Relaxed point defects in K5Hf4Au3O12 (P-62m)

Each is one defect in a periodic cell, named by the atoms that it adds and removes. Nearby atoms may have rearranged, and its site needn't be the most stable one. Unless it was free, the lattice is the bulk crystal's, which may come from another functional.

One O vacancy (Au9Hf12K15O35, charge +2), loosely relaxed in r2SCAN:
71
Lattice="8.7391 5.0455 0 0 10.0911 0 0 0 12.5717" pbc="T T T"
K 1.783 10.091 0.103
O 1.19 2.095 1.864
O 4.082 3.076 1.865
O 0.563 5.047 1.885
O 6.466 5.045 1.918
O 4.084 7.01 1.86
O 1.194 7.989 1.859
O 6.977 8.087 1.902
O 6.978 12.098 1.893
O 3.307 10.092 2.462
Hf 2.922 1.903 2.965
Hf 5.866 3.39 2.993
Hf 5.865 6.703 2.995
Hf 2.929 8.191 2.957
Hf 8.72 8.424 2.96
Hf 8.714 11.763 2.953
O 5.526 5.043 4.245
O 7.431 7.308 4.226
O 4.493 7.753 4.237
O 8.528 10.096 4.239
O 4.498 12.417 4.237
O 7.422 12.866 4.226
O 1.567 2.703 4.259
O 1.551 7.431 4.261
K 0.108 10.092 4.322
K 5.845 10.084 4.262
K 2.852 5.063 4.486
Au 2.92 10.098 6.177
Au 1.567 2.606 6.302
Au 5.505 5.046 6.286
Au 7.396 7.341 6.27
Au 1.53 7.542 6.293
Au 4.484 7.796 6.285
Au 8.582 10.089 6.276
Au 4.496 12.376 6.275
Au 7.382 12.822 6.268
O 1.573 2.696 8.324
O 5.5 5.044 8.302
O 1.554 7.43 8.307
O 7.395 7.353 8.297
O 4.473 7.82 8.317
K 0.002 10.087 8.297
K 5.866 10.085 8.322
O 8.543 10.09 8.293
O 4.478 12.349 8.302
O 7.385 12.814 8.292
K 2.851 5.061 8.372
O 2.598 10.093 8.454
Hf 5.812 3.36 9.548
Hf 5.813 6.728 9.554
Hf 8.738 8.395 9.561
Hf 2.9 8.451 9.612
Hf 2.895 11.733 9.608
Hf 8.734 11.784 9.56
O 4.09 3.042 10.646
O 0.595 5.045 10.625
O 6.436 5.041 10.608
O 6.979 8.084 10.637
O 6.982 12.097 10.637
O 1.147 2.011 10.676
O 4.09 7.045 10.659
O 1.15 8.069 10.671
O 3.533 10.088 10.78
K 2.051 3.575 12.497
K 4.702 5.044 12.534
K 2.054 6.511 12.496
K 7.885 6.557 12.524
K 5.014 8.556 12.514
K 7.589 10.091 12.52
K 5.013 11.627 12.509
K 7.89 13.627 12.518

One O vacancy (Au9Hf12K15O35, charge +1, atomic moments summing to 0.8 μB), loosely relaxed in r2SCAN:
71
Lattice="8.7391 5.0455 0 0 10.0911 0 0 0 12.5717" pbc="T T T"
K 1.794 10.093 0.103
O 1.183 2.053 1.899
O 4.055 3.057 1.896
O 0.567 5.046 1.872
O 6.436 5.046 1.896
O 4.057 7.031 1.887
O 1.186 8.032 1.888
O 6.974 8.083 1.89
O 6.976 12.104 1.882
O 3.37 10.09 2.36
Hf 2.921 1.854 3.024
Hf 5.857 6.711 2.991
Hf 2.924 8.236 3.011
Hf 8.723 8.428 2.963
Hf 8.72 11.758 2.958
Hf 5.857 13.471 2.989
O 5.575 5.044 4.243
O 7.426 7.326 4.223
O 4.511 7.743 4.246
O 8.483 10.095 4.228
O 4.521 12.431 4.247
O 7.421 12.852 4.222
O 1.571 2.784 4.253
O 1.562 7.335 4.251
K 0.026 10.09 4.271
K 5.834 10.086 4.283
K 2.911 5.057 4.476
Au 2.797 10.106 5.905
Au 1.571 2.662 6.3
Au 5.55 5.047 6.294
Au 7.4 7.354 6.275
Au 1.559 7.472 6.294
Au 4.48 7.8 6.299
Au 8.54 10.095 6.277
Au 4.489 12.373 6.294
Au 7.391 12.822 6.272
K 0.038 10.089 8.212
O 1.579 2.713 8.328
O 5.523 5.044 8.324
O 7.407 7.343 8.313
O 1.573 7.391 8.321
O 4.487 7.812 8.333
K 5.846 10.085 8.288
O 8.513 10.092 8.309
O 4.491 12.358 8.328
O 7.4 12.83 8.308
K 2.875 5.052 8.366
O 2.633 10.092 8.418
Hf 0.004 3.351 9.566
Hf 5.818 3.362 9.569
Hf 0.002 6.74 9.564
Hf 5.818 6.726 9.572
Hf 2.904 8.46 9.588
Hf 2.901 11.723 9.587
O 0.603 5.046 10.639
O 6.429 5.043 10.646
O 1.15 2.005 10.676
O 4.093 3.038 10.667
O 4.093 7.05 10.673
O 1.151 8.084 10.671
O 6.987 8.084 10.654
O 6.988 12.098 10.654
O 3.539 10.09 10.774
K 2.046 3.553 12.526
K 4.67 5.045 12.537
K 2.047 6.534 12.517
K 7.889 6.55 12.532
K 4.989 8.564 12.537
K 7.574 10.092 12.519
K 4.986 11.62 12.539
K 7.892 13.634 12.526

One Hf vacancy (Au9Hf11K15O36, charge -4), loosely relaxed in r2SCAN:
71
Lattice="8.7391 5.0455 0 0 10.0911 0 0 0 12.5717" pbc="T T T"
K 4.649 5.045 0.075
K 4.964 11.6 0.073
K 7.87 13.64 0.072
K 1.931 3.614 0.302
K 7.987 6.618 0.3
K 7.562 9.964 0.303
O 1.477 1.644 1.743
O 0.754 5.507 1.743
O 6.511 7.996 1.744
O 4.084 3.084 1.944
O 6.455 5.016 1.944
O 3.882 6.914 1.916
O 1.134 8.33 1.917
O 3.729 10.001 1.916
O 6.944 12.094 1.944
Hf 5.746 6.72 2.999
Hf 0.037 6.81 2.996
Hf 2.916 8.411 2.962
Hf 2.963 11.708 2.999
Hf 5.825 3.368 3.073
K 0.088 0.355 3.816
K 2.559 4.942 3.815
K 6.095 9.842 3.813
O 5.19 4.96 4.226
O 1.648 7.38 4.236
O 4.444 7.828 4.242
O 2.658 10.026 4.238
O 4.765 12.111 4.226
O 7.52 13.204 4.232
O 7.119 7.193 4.35
O 1.86 2.56 4.354
O 8.501 10.431 4.351
Au 1.634 2.708 6.312
Au 5.402 5.034 6.252
Au 1.622 7.338 6.267
Au 7.363 7.32 6.311
Au 4.499 7.829 6.268
Au 2.631 10.086 6.267
Au 8.486 10.167 6.313
Au 4.611 12.264 6.252
Au 7.471 12.992 6.255
K 2.896 5.026 8.163
K 8.73 5.071 8.17
K 5.852 10.09 8.172
O 5.537 5.055 8.348
O 4.538 7.836 8.348
O 4.512 12.365 8.348
O 7.429 12.861 8.346
O 1.575 2.777 8.398
O 1.605 7.289 8.354
O 7.444 7.338 8.4
O 2.597 10.11 8.351
O 8.458 10.075 8.4
Hf 2.914 8.413 9.543
Hf 2.914 1.703 9.611
Hf 5.826 3.367 9.582
Hf 5.841 6.721 9.609
Hf 8.725 11.769 9.612
Hf 0 3.367 9.671
O 4.045 7.022 10.635
O 1.142 8.132 10.634
O 3.556 10.09 10.634
O 1.201 2.043 10.748
O 4.089 3.044 10.69
O 6.414 5.036 10.69
O 0.549 5.07 10.746
O 6.991 8.039 10.744
O 6.977 12.117 10.692
K 2.05 6.681 12.56
K 4.848 8.533 12.558
K 1.845 10.028 12.557

One Au vacancy (Au8Hf12K15O36, charge -1), loosely relaxed in r2SCAN:
71
Lattice="8.7391 5.0455 0 0 10.0911 0 0 0 12.5717" pbc="T T T"
K 4.666 5.047 0.003
K 7.881 6.549 0.002
K 1.762 10.092 0.002
K 7.572 10.091 0
K 7.881 13.638 0.001
O 3.583 10.091 1.841
O 1.163 2.008 1.899
O 4.095 3.046 1.898
O 0.607 5.046 1.907
O 6.431 5.047 1.902
O 4.094 7.047 1.901
O 1.162 8.085 1.903
O 6.996 8.08 1.899
O 6.998 12.106 1.895
Hf 0.007 3.354 2.994
Hf 5.817 3.365 2.984
Hf 0.005 6.735 2.994
Hf 5.819 6.727 2.984
Hf 2.905 8.471 3.019
Hf 2.904 11.713 3.017
O 2.569 10.092 4.142
O 1.587 2.76 4.244
O 5.535 5.046 4.233
O 1.587 7.333 4.246
O 7.424 7.323 4.235
O 4.5 7.819 4.243
O 8.459 10.09 4.234
O 4.5 12.366 4.237
O 7.413 12.842 4.239
K 2.906 5.047 4.263
K 5.818 10.095 4.307
K 0.043 10.082 4.447
Au 1.595 2.71 6.285
Au 5.537 5.051 6.286
Au 7.406 7.347 6.286
Au 1.598 7.384 6.286
Au 4.469 7.848 6.286
Au 8.474 10.094 6.286
Au 4.458 12.355 6.286
Au 7.388 12.813 6.286
K 0.037 10.079 8.132
O 1.585 2.759 8.326
K 2.905 5.044 8.31
O 5.535 5.046 8.338
O 1.586 7.33 8.325
O 7.424 7.323 8.337
O 4.5 7.82 8.329
K 5.819 10.094 8.267
O 8.459 10.09 8.337
O 4.499 12.363 8.333
O 7.412 12.84 8.333
O 2.564 10.092 8.435
Hf 0.006 3.354 9.577
Hf 5.816 3.363 9.588
Hf 0.005 6.734 9.578
Hf 5.819 6.726 9.587
Hf 2.905 8.465 9.554
Hf 2.905 11.718 9.556
O 1.159 2.003 10.672
O 4.095 3.049 10.675
O 0.605 5.045 10.666
O 6.429 5.045 10.671
O 4.095 7.042 10.671
O 1.159 8.087 10.669
O 6.996 8.076 10.674
O 3.579 10.091 10.728
O 6.998 12.106 10.677
K 2.07 3.53 12.569
K 2.069 6.565 12.57
K 4.964 8.582 12.569
K 4.966 11.599 12.57

One interstitial O atom (Au9Hf12K15O37, charge -2), loosely relaxed in r2SCAN:
73
Lattice="8.7391 5.0455 0 0 10.0911 0 0 0 12.5717" pbc="T T T"
K 4.707 5.048 0.007
K 4.993 8.572 0.045
K 1.836 10.094 0.024
K 7.557 10.093 0.005
K 4.993 11.611 0.045
K 7.942 6.543 0.09
K 7.943 13.646 0.087
O 1.171 2.355 1.764
O 1.167 7.746 1.763
O 4.034 3.043 1.86
O 0.48 5.048 1.901
O 6.367 5.049 1.906
O 4.032 7.052 1.865
O 6.933 8.07 1.896
O 3.902 10.091 1.941
O 6.935 12.119 1.892
O 1.471 10.095 2.543
Hf 2.76 8.56 2.94
Hf 2.762 11.628 2.94
Hf 5.73 3.355 2.98
Hf 5.731 6.738 2.982
Hf 8.694 8.412 2.972
Hf 8.694 11.772 2.972
K 2.814 5.049 4.114
K 5.739 10.092 4.103
O 5.466 5.047 4.228
O 7.342 7.338 4.24
O 1.491 7.431 4.246
O 4.408 7.749 4.23
O 4.412 12.432 4.221
O 7.333 12.835 4.245
O 1.491 2.663 4.251
O 8.467 10.093 4.258
O 2.986 10.095 4.424
K 8.717 5.039 4.556
Au 1.549 2.702 6.283
Au 5.533 5.054 6.273
Au 1.558 7.387 6.282
Au 7.371 7.373 6.281
Au 4.469 7.766 6.263
Au 8.472 10.099 6.289
Au 4.478 12.421 6.26
Au 7.361 12.809 6.283
Au 2.766 10.1 6.39
K 2.923 5.041 8.175
K 8.729 5.043 8.226
K 5.833 10.09 8.182
O 1.611 2.76 8.35
O 5.565 5.047 8.348
O 7.435 7.338 8.348
O 4.521 7.805 8.344
O 4.525 12.372 8.349
O 7.43 12.836 8.345
O 1.618 7.319 8.354
O 2.588 10.091 8.422
O 8.467 10.091 8.355
Hf 0.018 3.359 9.592
Hf 0.019 6.73 9.592
Hf 5.849 6.726 9.591
Hf 2.94 8.404 9.602
Hf 2.941 11.776 9.603
Hf 5.849 13.455 9.592
O 1.193 2.015 10.689
O 4.105 3.05 10.681
O 0.607 5.046 10.673
O 6.466 5.047 10.666
O 4.106 7.044 10.682
O 1.191 8.08 10.685
O 7.023 8.06 10.695
O 3.579 10.091 10.677
O 7.024 12.125 10.697
K 2.121 3.615 12.519
K 2.119 6.482 12.521

One interstitial K atom (Au9Hf12K16O36, charge +1), loosely relaxed in r2SCAN:
73
Lattice="8.7391 5.0455 0 0 10.0911 0 0 0 12.5717" pbc="T T T"
K 2.026 3.549 0.015
K 4.633 5.057 0.017
K 2.024 6.564 0.024
O 1.139 2.028 1.921
O 4.066 3.024 1.926
O 0.543 5.062 1.932
O 6.395 5.062 1.92
O 4.068 7.103 1.925
O 6.998 8.042 1.887
O 1.138 8.097 1.921
O 3.414 10.107 1.882
O 6.999 12.176 1.88
K 5.802 10.111 2.685
Hf 2.873 1.701 3.015
Hf 5.808 3.395 3.016
Hf 5.809 6.723 3.016
Hf 2.87 8.419 3.014
Hf 8.73 8.41 3.018
Hf 8.727 11.802 3.016
O 8.328 10.107 4.243
O 4.543 12.292 4.24
O 1.584 2.795 4.258
O 5.504 5.058 4.254
K 8.719 5.056 4.317
O 1.578 7.332 4.255
O 7.404 7.332 4.251
O 4.528 7.897 4.251
O 2.614 10.106 4.252
O 7.399 12.873 4.252
K 2.889 5.066 4.36
K 5.795 10.085 5.436
Au 1.562 2.755 6.304
Au 5.558 5.059 6.305
Au 7.411 7.333 6.309
Au 1.559 7.37 6.307
Au 4.413 7.695 6.318
Au 2.606 10.109 6.309
Au 8.566 10.111 6.315
Au 4.429 12.498 6.315
Au 7.394 12.858 6.305
O 1.567 2.752 8.345
K 8.718 5.043 8.316
K 2.893 5.052 8.333
O 5.547 5.05 8.349
O 7.393 12.843 8.348
O 1.566 7.348 8.351
O 7.402 7.333 8.355
O 4.467 7.774 8.356
O 2.62 10.096 8.355
O 8.475 10.096 8.358
O 4.475 12.402 8.359
K 5.806 10.093 8.657
Hf 2.886 1.693 9.591
Hf 5.805 3.377 9.591
Hf 5.806 6.72 9.595
Hf 2.885 8.407 9.595
Hf 8.73 8.409 9.592
Hf 8.729 11.781 9.594
O 1.141 2.015 10.689
O 4.045 3.059 10.679
O 6.401 5.05 10.689
O 0.594 5.051 10.681
O 4.046 7.046 10.686
O 1.141 8.088 10.69
O 6.95 8.117 10.671
O 3.52 10.096 10.672
O 6.952 12.08 10.675
K 4.921 8.563 12.511
K 7.589 10.101 12.515
K 4.918 11.642 12.515
K 7.856 6.555 12.567
K 1.707 10.102 12.559
K 7.86 13.655 12.559

One interstitial Au atom (Au10Hf12K15O36, charge +1), relaxed in r2SCAN:
73
Lattice="8.7391 5.0455 0 0 10.0911 0 0 0 12.5717" pbc="T T T"
O 1.153 2.016 1.901
O 4.066 3.033 1.912
O 0.578 5.047 1.912
O 6.409 5.047 1.908
O 4.069 7.064 1.912
O 1.152 8.082 1.91
O 6.975 8.087 1.898
O 3.501 10.092 1.897
O 6.976 12.098 1.898
Hf 2.892 1.684 2.998
Hf 5.82 3.375 2.999
Hf 5.821 6.716 3
Hf 2.892 8.407 2.999
Hf 8.737 8.398 2.998
Hf 8.738 11.782 2.999
K 5.816 10.091 3.414
K 2.896 5.032 4.247
O 5.529 5.047 4.248
O 1.594 7.319 4.248
O 7.418 7.318 4.23
O 4.496 7.803 4.243
O 2.618 10.09 4.231
O 8.456 10.093 4.238
O 4.5 12.374 4.235
O 7.416 12.861 4.234
O 1.578 2.749 4.25
K 8.731 5.047 4.315
Au 1.576 2.75 6.284
Au 5.518 5.057 6.283
Au 1.607 7.311 6.284
Au 7.411 7.344 6.284
Au 4.48 7.784 6.283
Au 2.64 10.1 6.284
Au 5.817 10.079 6.282
Au 8.479 10.113 6.283
Au 4.502 12.4 6.284
Au 7.401 12.841 6.284
K 8.733 5.048 8.248
O 1.578 2.749 8.318
K 2.896 5.032 8.321
O 5.529 5.048 8.319
O 1.594 7.32 8.318
O 7.418 7.317 8.337
O 4.496 7.805 8.324
O 2.62 10.091 8.336
O 8.457 10.094 8.329
O 4.5 12.375 8.332
O 7.416 12.862 8.333
K 5.815 10.092 9.151
Hf 2.891 1.684 9.57
Hf 5.82 3.376 9.567
Hf 5.821 6.716 9.567
Hf 2.892 8.408 9.567
Hf 8.737 8.399 9.569
Hf 8.738 11.783 9.568
O 1.153 2.016 10.666
O 4.066 3.034 10.656
O 0.577 5.048 10.656
O 6.408 5.048 10.659
O 4.068 7.065 10.655
O 1.151 8.082 10.657
O 6.974 8.089 10.668
O 3.501 10.092 10.671
O 6.975 12.098 10.669
K 2.037 3.544 12.57
K 4.646 5.049 12.57
K 2.035 6.558 12.569
K 7.862 6.555 12.569
K 4.938 8.568 12.57
K 1.729 10.094 12.57
K 7.58 10.093 12.57
K 4.937 11.62 12.57
K 7.862 13.632 12.569

O in place of one K atom (Au9Hf12K14O37, charge -1), loosely relaxed in r2SCAN:
72
Lattice="8.7391 5.0455 0 0 10.0911 0 0 0 12.5717" pbc="T T T"
K 2.023 3.502 0.025
K 4.649 5.044 0.025
K 8.086 6.492 0.023
K 2.019 6.588 0.025
K 4.854 8.594 0.04
K 7.485 10.094 0.023
K 4.847 11.578 0.032
K 8.081 13.691 0.029
O 4.035 3.05 1.931
O 0.551 5.044 1.921
O 6.408 5.041 1.925
O 4.037 7.034 1.933
O 6.966 8.062 1.908
O 6.968 12.114 1.908
O 1.14 2.039 1.959
O 1.137 8.048 1.965
O 3.542 10.086 1.993
Hf 2.876 1.662 3.005
Hf 5.8 3.36 2.995
Hf 5.803 6.72 2.997
Hf 2.876 8.419 3.009
Hf 8.71 8.404 3.014
Hf 8.71 11.77 3.018
O 4.477 12.374 4.247
O 1.559 2.754 4.278
K 2.89 5.04 4.285
O 5.528 5.042 4.251
K 8.697 5.04 4.3
O 1.565 7.321 4.278
O 7.385 7.329 4.253
O 4.476 7.796 4.253
O 2.586 10.088 4.29
K 5.78 10.088 4.297
O 8.429 10.087 4.256
O 7.378 12.839 4.258
Au 1.56 2.761 6.314
Au 5.546 5.052 6.306
Au 1.568 7.326 6.318
Au 7.385 7.348 6.305
Au 4.456 7.774 6.3
Au 2.59 10.098 6.346
Au 8.455 10.097 6.301
Au 4.46 12.409 6.297
Au 7.371 12.826 6.305
K 5.792 10.093 8.182
K 2.909 5.049 8.309
O 4.45 7.766 8.347
O 8.439 10.095 8.347
O 4.456 12.415 8.346
O 1.579 2.781 8.356
O 5.55 5.047 8.359
K 8.654 5.043 8.354
O 1.586 7.316 8.365
O 7.371 7.349 8.356
O 2.524 10.095 8.42
O 7.366 12.827 8.351
Hf 2.852 1.698 9.602
Hf 5.792 3.357 9.62
Hf 5.789 6.733 9.619
Hf 2.854 8.402 9.618
Hf 8.688 8.419 9.607
Hf 8.693 11.768 9.608
O 4.305 10.054 10.336
O 1.114 2.082 10.661
O 4.027 3.039 10.697
O 0.523 5.049 10.709
O 6.386 5.047 10.692
O 4.023 7.045 10.701
O 1.109 8.02 10.668
O 6.967 8.045 10.721
O 6.972 12.146 10.724
O 2.952 10.116 11.032

O in place of one K atom (Au9Hf12K14O37, charge -3), loosely relaxed in r2SCAN:
72
Lattice="8.7391 5.0455 0 0 10.0911 0 0 0 12.5717" pbc="T T T"
K 2.017 3.322 0.042
K 4.679 5.069 0.005
K 2.009 6.457 0.016
K 8.102 6.517 0.003
K 7.4 9.962 0.045
K 4.24 8.903 0.097
K 8.214 13.732 0.056
O 2.812 11.115 0.726
O 4.084 3.167 1.913
O 0.535 5.005 1.893
O 6.46 5.03 1.888
O 4.03 6.906 1.92
O 6.919 8.045 1.886
O 7.032 12.13 1.853
O 1.224 7.975 1.956
O 0.856 1.916 2.075
O 4.089 9.795 2.461
Hf 2.891 11.548 2.59
Hf 5.802 6.694 2.921
Hf 8.675 8.386 3.041
Hf 8.738 11.731 2.993
Hf 5.812 13.403 2.974
Hf 2.934 8.315 3.111
K 8.588 5.09 4.046
K 2.983 4.928 4.061
O 2.33 10.029 4.139
O 4.532 12.267 4.147
O 1.578 2.805 4.2
O 5.606 4.992 4.222
O 7.436 12.824 4.232
O 1.589 7.163 4.287
O 7.312 7.363 4.264
O 4.458 7.593 4.314
O 8.392 10.107 4.264
K 5.785 9.979 4.37
Au 1.596 2.818 6.206
Au 2.471 10.095 6.174
Au 4.499 12.331 6.185
Au 5.575 5.028 6.267
Au 1.589 7.256 6.304
Au 7.383 7.36 6.295
Au 4.454 7.724 6.329
Au 8.425 10.111 6.299
Au 7.425 12.851 6.268
O 2.541 10.103 8.243
O 1.58 2.816 8.264
K 2.936 5.046 8.257
O 5.557 5.085 8.333
K 8.688 5.079 8.258
O 1.589 7.311 8.343
O 7.39 7.352 8.347
K 5.779 10.104 8.264
O 4.504 12.396 8.264
O 7.419 12.867 8.325
O 4.499 7.815 8.36
O 8.42 10.124 8.352
Hf 2.895 1.693 9.52
Hf 5.817 3.397 9.546
Hf 5.818 6.759 9.647
Hf 2.903 8.445 9.559
Hf 8.728 8.425 9.558
Hf 8.733 11.788 9.606
O 3.67 10.125 10.421
O 1.136 2.021 10.542
O 4.038 3.122 10.562
O 0.541 5.054 10.692
O 6.426 5.062 10.655
O 4.053 7.077 10.683
O 1.193 8.053 10.661
O 6.998 8.082 10.68
O 7.005 12.185 10.675
K 5.053 11.785 12.494

O in place of one Hf atom (Au9Hf11K15O37, charge -2), loosely relaxed in r2SCAN:
72
Lattice="8.7391 5.0455 0 0 10.0911 0 0 0 12.5717" pbc="T T T"
K 4.968 11.59 0.054
K 7.98 6.617 0.221
K 1.908 3.559 0.315
K 7.576 9.957 0.253
O 6.506 8.013 1.688
O 1.419 1.6 1.793
O 0.769 5.429 1.798
O 6.391 5.045 1.856
O 3.88 6.897 1.883
O 1.1 8.277 1.916
O 6.967 12.134 1.888
O 4.088 3.068 1.954
O 3.691 9.957 1.952
Hf 5.662 6.753 2.823
Hf 0.05 6.819 2.887
Hf 5.852 3.383 3.029
Hf 2.877 8.387 2.991
Hf 2.922 11.701 3.002
O 8.31 8.691 3.69
K 5.801 10.012 3.805
K 2.747 4.886 3.885
K 8.711 5.453 3.907
O 5.599 5.099 4.234
O 1.612 7.209 4.212
O 4.469 7.779 4.207
O 2.603 9.978 4.246
O 7.516 12.986 4.23
O 7.288 7.815 4.285
O 8.292 10.071 4.311
O 4.691 12.295 4.25
O 1.869 2.52 4.394
Au 4.521 7.801 6.249
Au 1.661 2.684 6.347
Au 5.607 5.078 6.264
Au 1.628 7.267 6.255
Au 7.431 7.49 6.337
Au 2.622 10.051 6.276
Au 4.595 12.325 6.275
Au 7.476 12.889 6.26
Au 8.502 10.102 6.354
K 2.958 5.014 8.191
K 0.001 10.081 8.203
O 5.6 5.04 8.328
O 1.617 7.277 8.324
O 4.553 7.808 8.313
O 2.624 10.1 8.333
K 5.85 10.093 8.255
O 4.517 12.368 8.341
O 7.44 12.821 8.332
O 1.593 2.772 8.409
O 7.469 7.304 8.397
O 8.489 10.073 8.41
Hf 2.928 8.397 9.521
Hf 2.927 1.69 9.616
Hf 0.005 6.713 9.615
Hf 5.855 6.708 9.604
Hf 5.846 13.438 9.575
Hf 0.024 3.356 9.686
O 4.052 7.003 10.608
O 1.167 8.115 10.62
O 3.561 10.071 10.621
O 4.108 3.023 10.683
O 6.422 5.024 10.677
O 6.997 8.038 10.724
O 6.995 12.104 10.684
O 1.211 2.028 10.754
O 0.566 5.057 10.753
K 4.597 4.993 12.54
K 2.037 6.625 12.53
K 4.832 8.553 12.493
K 1.847 10.017 12.549
K 7.861 13.685 12.56

O in place of one Hf atom (Au9Hf11K15O37, charge -4), loosely relaxed in r2SCAN:
72
Lattice="8.7391 5.0455 0 0 10.0911 0 0 0 12.5717" pbc="T T T"
K 4.681 5.042 0.092
K 7.443 10.089 0.128
K 4.893 11.597 0.097
K 7.852 13.708 0.095
K 1.976 3.565 0.338
K 8.086 6.83 0.469
O 0.837 5.554 1.699
O 1.551 1.53 1.778
O 6.352 7.933 1.762
O 0.109 4.258 1.942
O 1.117 8.242 1.919
O 3.754 9.934 1.944
O 4.088 3.056 1.984
O 6.449 4.984 1.986
O 3.807 6.817 1.958
O 6.944 12.097 1.964
Hf 5.685 6.659 3.031
Hf 2.909 8.367 2.972
Hf 3.003 11.643 3.043
Hf 8.711 11.906 3.078
Hf 5.801 13.436 3.101
K 6.185 9.74 3.708
K 0.096 0.384 3.827
K 2.47 4.887 3.795
O 4.831 12.018 4.246
O 7.54 13.243 4.242
O 5.11 4.898 4.255
O 1.618 7.38 4.26
O 4.414 7.796 4.265
O 2.648 9.974 4.26
O 1.904 2.506 4.396
O 7.078 7.142 4.371
O 8.491 10.497 4.413
Au 1.65 2.682 6.344
Au 5.367 5.003 6.27
Au 1.624 7.327 6.286
Au 7.354 7.289 6.327
Au 4.496 7.812 6.282
Au 2.632 10.061 6.283
Au 4.642 12.214 6.263
Au 7.48 13.006 6.271
Au 8.488 10.164 6.36
K 0 0.017 8.202
K 2.897 5.014 8.2
K 5.859 10.073 8.19
O 1.58 2.769 8.422
O 5.539 5.046 8.356
O 1.615 7.273 8.365
O 7.458 7.323 8.416
O 4.551 7.829 8.358
O 2.603 10.104 8.363
O 8.454 10.058 8.431
O 4.52 12.35 8.357
O 7.435 12.853 8.353
Hf 2.924 8.406 9.537
Hf 2.923 1.693 9.622
Hf 5.851 6.712 9.622
Hf 8.732 11.767 9.618
Hf 5.83 13.453 9.589
Hf 0.009 3.353 9.697
O 4.044 7.004 10.632
O 1.148 8.135 10.631
O 3.561 10.077 10.645
O 4.095 3.039 10.697
O 6.419 5.027 10.692
O 6.99 12.124 10.707
O 1.214 2.028 10.765
O 0.569 5.072 10.753
O 6.988 8.043 10.752
K 2.092 6.665 12.491
K 4.805 8.503 12.565
K 1.831 9.979 12.559

O in place of one Hf atom (Au9Hf11K15O37, charge -6), loosely relaxed in r2SCAN:
72
Lattice="8.7391 5.0455 0 0 10.0911 0 0 0 12.5717" pbc="T T T"
K 4.743 5.102 0.171
K 4.902 11.668 0.157
K 7.871 13.565 0.17
K 1.856 3.722 0.538
K 8.103 6.615 0.514
K 7.522 9.898 0.457
O 1.927 1.497 1.628
O 0.65 6.013 1.595
O 6.082 7.582 1.568
O 8.681 8.433 1.929
O 3.955 9.878 2.01
O 4.152 3.093 2.067
O 6.442 4.911 2.077
O 3.633 6.709 2.079
O 1.102 8.596 2.05
O 6.882 12.128 2.059
Hf 2.916 8.398 2.986
Hf 5.543 6.555 3.063
Hf 0.009 7.028 3.055
Hf 3.164 11.602 3.057
Hf 5.823 13.432 3.218
K 6.49 9.521 3.394
K 0.143 0.743 3.482
K 2.152 4.773 3.473
O 4.874 4.856 4.293
O 1.713 7.315 4.269
O 4.469 7.921 4.265
O 2.578 9.98 4.268
O 4.981 11.857 4.286
O 7.598 13.493 4.299
O 2.053 2.492 4.41
O 6.96 7.02 4.4
O 8.444 10.623 4.404
Au 1.701 2.713 6.334
Au 5.263 4.999 6.277
Au 7.333 7.249 6.326
Au 1.657 7.296 6.278
Au 4.514 7.881 6.27
Au 2.583 10.069 6.275
Au 8.438 10.223 6.335
Au 4.705 12.147 6.274
Au 7.517 13.112 6.286
K 0.002 0.044 8.229
K 2.879 5.032 8.223
K 5.866 10.074 8.241
O 1.584 2.804 8.417
O 5.517 5.059 8.36
O 1.609 7.277 8.365
O 7.468 7.329 8.416
O 4.553 7.848 8.352
O 2.582 10.124 8.358
O 8.443 10.074 8.424
O 4.531 12.348 8.363
O 7.444 12.885 8.368
Hf 2.917 8.42 9.507
Hf 2.918 1.72 9.624
Hf 5.83 3.374 9.59
Hf 5.855 6.723 9.619
Hf 8.721 11.771 9.631
Hf 0.007 3.373 9.716
O 4.049 7.033 10.616
O 1.148 8.145 10.618
O 3.565 10.097 10.608
O 1.204 2.027 10.739
O 4.093 3.062 10.684
O 6.425 5.039 10.683
O 0.576 5.086 10.739
O 6.975 8.066 10.725
O 6.974 12.124 10.696
K 4.849 8.648 12.442
K 2.156 6.696 12.487
K 1.838 9.956 12.502

O in place of one Hf atom (Au9Hf11K15O37, charge -3, atomic moments summing to 0.9 μB), loosely relaxed in r2SCAN:
72
Lattice="8.7391 5.0455 0 0 10.0911 0 0 0 12.5717" pbc="T T T"
K 7.871 13.654 0.024
K 4.974 11.61 0.05
K 1.907 3.6 0.335
K 8.001 6.634 0.295
K 7.569 9.962 0.31
O 6.45 7.987 1.719
O 1.487 1.616 1.774
O 0.761 5.502 1.776
O 4.094 3.089 1.948
O 6.404 5.023 1.861
O 3.84 6.881 1.866
O 1.136 8.342 1.928
O 3.754 9.988 1.922
O 6.959 12.116 1.931
Hf 5.604 6.682 2.826
Hf 0.044 6.825 2.994
Hf 2.905 8.424 2.963
Hf 2.996 11.699 2.99
Hf 5.849 13.462 3.052
K 0.101 0.331 3.828
O 8.283 8.096 3.766
K 6.037 9.9 3.754
K 2.575 4.921 3.857
O 5.35 5.044 4.216
O 1.674 7.357 4.233
O 4.499 7.803 4.194
O 2.678 10.007 4.237
O 4.79 12.159 4.228
O 7.543 13.226 4.215
O 7.215 7.373 4.314
O 1.952 2.528 4.397
O 8.443 10.472 4.381
Au 5.474 5.055 6.246
Au 4.515 7.819 6.235
Au 7.497 13.01 6.241
Au 1.66 2.688 6.337
Au 1.643 7.319 6.261
Au 2.649 10.072 6.265
Au 8.467 10.195 6.335
Au 4.637 12.275 6.25
Au 7.387 7.385 6.368
K 0.006 0.016 8.205
K 2.915 5.013 8.165
K 5.841 10.088 8.21
O 5.555 5.05 8.327
O 1.611 7.274 8.332
O 4.541 7.819 8.316
O 2.611 10.107 8.333
O 4.511 12.365 8.327
O 7.44 12.856 8.324
O 1.566 2.769 8.405
O 7.448 7.326 8.417
O 8.459 10.063 8.404
Hf 2.914 8.405 9.514
Hf 2.918 1.699 9.604
Hf 5.836 6.708 9.607
Hf 8.727 11.763 9.596
Hf 5.835 13.447 9.556
Hf 0.008 3.368 9.694
O 4.039 7.012 10.611
O 1.145 8.133 10.606
O 3.558 10.081 10.613
O 4.096 3.035 10.666
O 6.417 5.024 10.668
O 6.988 8.029 10.744
O 6.979 12.107 10.668
O 1.21 2.041 10.755
O 0.549 5.069 10.752
K 4.597 4.996 12.542
K 2.018 6.674 12.539
K 4.834 8.558 12.494
K 1.853 10.029 12.546
